Relaxed point defects in VO2 (C2/m)

Each is one defect in a periodic cell, named by the atoms that it adds and removes. Nearby atoms may have rearranged, and its site needn't be the most stable one. Unless it was free, the lattice is the bulk crystal's, which may come from another functional.

One O vacancy (O63V32, net moment 34 μB), relaxed in r2SCAN:
95
Lattice="1.8095 7.311 -6.1792 1.8095 -7.311 -6.1792 -13.8068 0 6.2467" pbc="T T T"
O 2.654 0 -11.607
V 0.89 0 -10.971
O 1.095 0 -9.337
V -1.444 -1.834 -7.567
V -1.444 1.834 -7.567
O 0.569 -1.841 -7.453
O 0.569 1.841 -7.453
V 0.942 -3.666 -7.359
O -5.42 0 -7.442
V 0.944 0 -7.4
V 0.942 3.666 -7.359
O -1.13 -3.662 -7.155
O -1.13 3.662 -7.155
O -1.107 0 -7.131
O -3.225 -1.838 -6.954
O -3.225 1.838 -6.954
O 0.84 -3.684 -5.378
O 0.868 0 -5.394
O 0.84 3.684 -5.378
O -5.14 -1.828 -5.345
O -7.222 0 -5.282
O -5.14 1.828 -5.345
O -1.252 -5.484 -5.2
O -1.243 -1.843 -5.212
V -9.293 0 -5.183
O -1.243 1.843 -5.212
O -1.252 5.484 -5.2
V -3.334 -5.489 -4.96
V -3.325 -1.838 -4.975
V -3.325 1.838 -4.975
V -3.334 5.489 -4.96
O -2.916 -3.659 -4.872
O -2.921 0 -4.898
O -2.916 3.659 -4.872
V -0.92 -3.66 -4.761
V -0.941 0 -4.8
V -0.92 3.66 -4.761
V -6.896 -1.784 -4.69
O -8.945 -1.707 -4.674
O -8.945 1.707 -4.674
V -6.896 1.784 -4.69
O -0.738 0 -3.166
O -6.704 -5.467 -3.083
O -0.7 -3.653 -3.133
O -6.655 -1.763 -3.068
O -6.655 1.763 -3.068
O -0.7 3.653 -3.133
O -6.704 5.467 -3.083
O -3.474 -5.493 -3.022
O -9.51 -3.655 -2.98
O -3.506 -1.827 -3.039
O -3.506 1.827 -3.039
O -9.51 3.655 -2.98
O -3.474 5.493 -3.022
V -3.294 -1.833 -1.407
V -3.294 1.833 -1.407
V -9.283 -3.682 -1.346
O -7.269 -3.654 -1.262
O -1.291 -1.822 -1.308
O -7.387 0 -1.277
O -1.291 1.822 -1.308
V -9.283 3.682 -1.346
O -7.269 3.654 -1.262
V -6.841 -5.482 -1.158
V -0.925 0 -1.24
V -6.841 5.482 -1.158
V -6.87 -1.859 -1.132
V -6.87 1.859 -1.132
O -2.961 0 -0.978
O -8.933 -5.479 -0.948
O -11.028 0 -0.871
O -8.933 5.479 -0.948
O -8.969 -1.9 -0.839
O -5.055 -1.827 -0.77
V -9.227 0 -0.848
O -5.055 1.827 -0.77
O -8.969 1.9 -0.839
O -11.044 -3.73 -0.704
O -11.044 3.73 -0.704
O -6.954 -1.849 0.838
O -6.954 1.849 0.838
O -9.062 0 1.024
O -9.099 -3.737 1.092
O -9.099 3.737 1.092
V -11.148 -3.668 1.282
O -10.744 -1.847 1.323
V -11.188 0 1.315
O -4.724 0 1.295
O -10.744 1.847 1.323
V -11.148 3.668 1.282
V -8.747 -1.917 1.468
V -8.747 1.917 1.468
O -11.264 0 3.156
V -11.005 0 4.813
O -12.874 0 5.339
